Relaxed crystal structures

GeSe (R-3m), relaxed in r2SCAN+D4:
{"group": "R-3m", "cell": {"a": 3.654, "c": 28.848}, "sites": [["Ge", "6c", 0, 0, 0.2169], ["Se", "6c", 0, 0, 0.0674]]}

GeSe (P-3m1), relaxed in r2SCAN+D4:
{"group": "P-3m1", "cell": {"a": 3.749, "c": 8.521}, "sites": [["Ge", "2d", "1/3", "2/3", 0.1145], ["Se", "2c", 0, 0, 0.2715]]}

GeSe (Ama2), relaxed in r2SCAN+D4:
{"group": "Ama2", "cell": {"a": 3.835, "b": 11.306, "c": 4.482}, "sites": [["Ge", "4b", 0.25, 0.1328, 0.118], ["Se", "4b", 0.25, 0.3519, 1.0006]]}

GeSe (Pmn21), relaxed in r2SCAN+D4:
{"group": "Pmn2_1", "cell": {"a": 3.87, "b": 5.773, "c": 4.258}, "sites": [["Ge", "2a", 0, 0.221, 0.1], ["Se", "2a", 0, 0.7732, 1.0063]]}
